Relaxed surfaces of PuV2O7 (Pa-3)

Miller indices refer to the conventional cell with roughly a = 9.2 Å. A slab's termination, or an adsorbate's site, needn't be the most stable one. Unless it was free, the lattice is the bulk crystal's, which may come from another functional.

A (100) slab with H added as an adsorbate (1 H, 28 O, 4 Pu and 8 V atoms, net moment 17 μB), relaxed in r2SCAN with the first 12 atoms held:
41
Lattice="9.1417 0 0 0 9.1896 0 0 0 25.2112" pbc="T T F"
O 5.064 8.435 6.53
O 0.428 5.382 6.603
O 2.74 5.142 8.012
V 5.621 8.192 7.986
O 7.317 8.642 8.042
V 1.035 5.547 8.05
O 5.413 6.523 8.439
O 0.792 7.179 8.614
Pu 4.511 4.72 9.084
O 4.686 0.011 9.159
O 0.173 4.432 9.185
Pu 9.053 9.017 9.178
O 3.857 2.647 9.445
O 1.953 0.655 9.488
O 6.553 3.945 9.555
O 8.355 1.862 9.671
V 3.536 1.062 9.923
V 8.114 3.496 10.02
O 3.779 5.425 10.999
O 8.407 8.275 11.129
O 3.726 0.928 11.621
O 8.313 3.733 11.707
V 3.52 5.637 12.679
V 8.153 8.126 12.797
O 1.961 5.138 13.104
O 3.713 7.269 13.096
O 6.56 8.542 13.164
O 8.437 6.546 13.283
Pu 4.498 0.125 13.476
O 4.708 4.697 13.529
Pu 9.033 4.436 13.608
O 0.158 9.173 13.652
O 5.286 1.965 14.246
O 0.807 2.597 14.426
V 5.554 3.615 14.711
O 7.259 4.005 14.71
V 0.917 0.981 14.898
O 2.74 0.547 15.092
H 3.059 0.789 15.972
O 4.948 3.852 16.159
O 0.226 0.796 16.305

A (100) slab with H added as an adsorbate (1 H, 28 O, 4 Pu and 8 V atoms, net moment 17 μB), relaxed in r2SCAN with the first 12 atoms held:
41
Lattice="9.1417 0 0 0 9.1896 0 0 0 25.2112" pbc="T T F"
O 5.064 8.435 6.53
O 0.428 5.382 6.603
O 2.74 5.142 8.012
V 5.621 8.192 7.986
O 7.317 8.642 8.042
V 1.035 5.547 8.05
O 5.413 6.523 8.439
O 0.792 7.179 8.614
Pu 4.511 4.72 9.084
O 4.686 0.011 9.159
O 0.173 4.432 9.185
Pu 9.053 9.017 9.178
O 1.953 0.668 9.446
O 3.87 2.65 9.517
O 6.56 3.954 9.577
O 8.368 1.868 9.74
V 3.528 1.049 9.932
V 8.122 3.511 10.049
O 3.692 5.445 10.941
O 8.391 8.278 11.128
O 3.674 0.85 11.626
O 8.339 3.821 11.726
V 3.539 5.609 12.638
V 8.133 8.257 12.803
O 3.716 7.233 13.06
O 6.507 8.542 13.132
O 2.033 5.033 13.167
O 4.827 4.703 13.366
O 8.565 6.743 13.417
Pu 4.426 0.096 13.511
O 0.001 0.33 13.532
Pu 9.011 4.579 13.627
O 5.226 1.977 14.134
V 5.559 3.611 14.613
O 2.614 0.446 14.75
O 7.271 3.948 14.705
O 1.067 2.82 14.771
H 1.993 3.106 14.803
V 1 0.944 14.873
O 4.849 3.904 16.002
O 0.403 0.469 16.251

A (100) slab with H added as an adsorbate (1 H, 28 O, 4 Pu and 8 V atoms, net moment 17 μB), relaxed in r2SCAN with the first 12 atoms held:
41
Lattice="9.1417 0 0 0 9.1896 0 0 0 25.2112" pbc="T T F"
O 5.064 8.435 6.53
O 0.428 5.382 6.603
O 2.74 5.142 8.012
V 5.621 8.192 7.986
O 7.317 8.642 8.042
V 1.035 5.547 8.05
O 5.413 6.523 8.439
O 0.792 7.179 8.614
Pu 4.511 4.72 9.084
O 4.686 0.011 9.159
O 0.173 4.432 9.185
Pu 9.053 9.017 9.178
O 1.953 0.661 9.473
O 3.859 2.652 9.49
O 6.554 3.942 9.504
O 8.354 1.861 9.649
V 3.532 1.055 9.931
V 8.105 3.493 9.998
O 3.846 5.412 11.011
O 8.389 8.3 11.144
O 3.702 0.886 11.625
O 8.279 3.728 11.689
V 3.521 5.596 12.687
V 8.078 8.133 12.798
O 1.949 5.074 13.032
O 3.674 7.221 13.121
O 6.461 8.474 13.123
O 8.433 6.568 13.3
Pu 4.407 0.099 13.515
Pu 9.012 4.442 13.577
O 4.678 4.661 13.583
O 9.116 0.071 13.698
O 5.287 1.916 14.246
O 0.793 2.575 14.51
O 2.534 0.477 14.742
V 5.556 3.563 14.728
O 7.263 3.946 14.71
V 0.94 0.961 14.862
O 4.998 3.78 16.197
O 0.363 0.632 16.495
H 8.882 1.225 16.931

A (100) slab with H added as an adsorbate (1 H, 28 O, 4 Pu and 8 V atoms, net moment 17 μB), relaxed in r2SCAN with the first 12 atoms held:
41
Lattice="9.1417 0 0 0 9.1896 0 0 0 25.2112" pbc="T T F"
O 5.064 8.435 6.53
O 0.428 5.382 6.603
O 2.74 5.142 8.012
V 5.621 8.192 7.986
O 7.317 8.642 8.042
V 1.035 5.547 8.05
O 5.413 6.523 8.439
O 0.792 7.179 8.614
Pu 4.511 4.72 9.084
O 4.686 0.011 9.159
O 0.173 4.432 9.185
Pu 9.053 9.017 9.178
O 1.955 0.648 9.51
O 3.846 2.652 9.452
O 6.551 3.939 9.539
O 8.364 1.868 9.666
V 3.539 1.063 9.929
V 8.111 3.498 10.017
O 3.851 5.463 11.018
O 8.332 8.307 11.106
O 3.743 0.949 11.625
O 8.296 3.75 11.707
V 3.591 5.717 12.676
V 8.088 8.191 12.794
O 3.763 7.343 13.039
O 2.033 5.22 13.082
O 6.497 8.615 13.192
O 8.384 6.603 13.313
Pu 4.431 0.219 13.533
O 0.065 0.074 13.58
Pu 9.113 4.522 13.55
O 4.807 4.812 13.598
O 5.315 2.118 14.23
O 0.748 2.73 14.438
O 2.689 0.621 14.69
V 0.995 1.047 14.791
V 5.468 3.699 14.803
O 7.292 4.049 15.092
H 7.586 3.749 15.961
O 0.446 0.733 16.247
O 4.72 3.826 16.188

A (100) slab with H added as an adsorbate (1 H, 28 O, 4 Pu and 8 V atoms, net moment 17 μB), relaxed in r2SCAN with the first 12 atoms held:
41
Lattice="9.1417 0 0 0 9.1896 0 0 0 25.2112" pbc="T T F"
O 5.064 8.435 6.53
O 0.428 5.382 6.603
O 2.74 5.142 8.012
V 5.621 8.192 7.986
O 7.317 8.642 8.042
V 1.035 5.547 8.05
O 5.413 6.523 8.439
O 0.792 7.179 8.614
Pu 4.511 4.72 9.084
O 4.686 0.011 9.159
O 0.173 4.432 9.185
Pu 9.053 9.017 9.178
O 1.95 0.67 9.426
O 3.864 2.65 9.485
O 6.554 3.93 9.483
O 8.363 1.861 9.682
V 3.524 1.055 9.915
V 8.102 3.497 9.999
O 3.815 5.411 11.005
O 8.44 8.315 11.167
O 3.664 0.88 11.61
O 8.25 3.768 11.686
V 3.481 5.588 12.678
V 8.037 8.177 12.804
O 1.898 5.096 13.014
O 6.401 8.488 13.027
O 3.67 7.206 13.128
O 8.395 6.628 13.358
Pu 4.361 0.099 13.502
Pu 8.961 4.488 13.58
O 4.615 4.618 13.566
O 8.987 0.16 13.747
O 5.235 1.894 14.293
O 0.766 2.637 14.531
O 2.467 0.503 14.681
V 5.504 3.555 14.732
O 7.205 3.954 14.687
V 0.889 1.018 14.866
O 4.957 3.81 16.199
O 0.377 0.696 16.524
H 8.91 1.303 16.961

A (100) slab (28 O, 4 Pu and 8 V atoms, net moment 16 μB), relaxed in r2SCAN with the first 12 atoms held:
40
Lattice="9.1417 0 0 0 9.1896 0 0 0 25.2112" pbc="T T F"
O 5.064 8.435 6.53
O 0.428 5.382 6.603
O 2.74 5.142 8.012
V 5.621 8.192 7.986
O 7.317 8.642 8.042
V 1.035 5.547 8.05
O 5.413 6.523 8.439
O 0.792 7.179 8.614
Pu 4.511 4.72 9.084
O 4.686 0.011 9.159
O 0.173 4.432 9.185
Pu 9.053 9.017 9.178
O 1.958 0.651 9.502
O 3.862 2.648 9.494
O 6.558 3.946 9.548
O 8.369 1.868 9.683
V 3.54 1.052 9.942
V 8.115 3.502 10.025
O 3.78 5.427 10.974
O 8.327 8.306 11.079
O 3.738 0.881 11.634
O 8.318 3.772 11.708
V 3.528 5.676 12.654
V 8.093 8.146 12.767
O 3.778 7.303 13.027
O 1.954 5.237 13.076
O 8.433 6.56 13.236
O 6.494 8.522 13.17
Pu 4.458 0.159 13.532
O 4.686 4.718 13.52
O 0.055 0.024 13.573
Pu 9.06 4.474 13.595
O 5.353 1.984 14.109
O 0.837 2.689 14.265
O 2.713 0.544 14.652
V 1.026 1.019 14.727
V 5.582 3.627 14.65
O 7.282 4.05 14.656
O 4.998 3.801 16.106
O 0.487 0.795 16.193
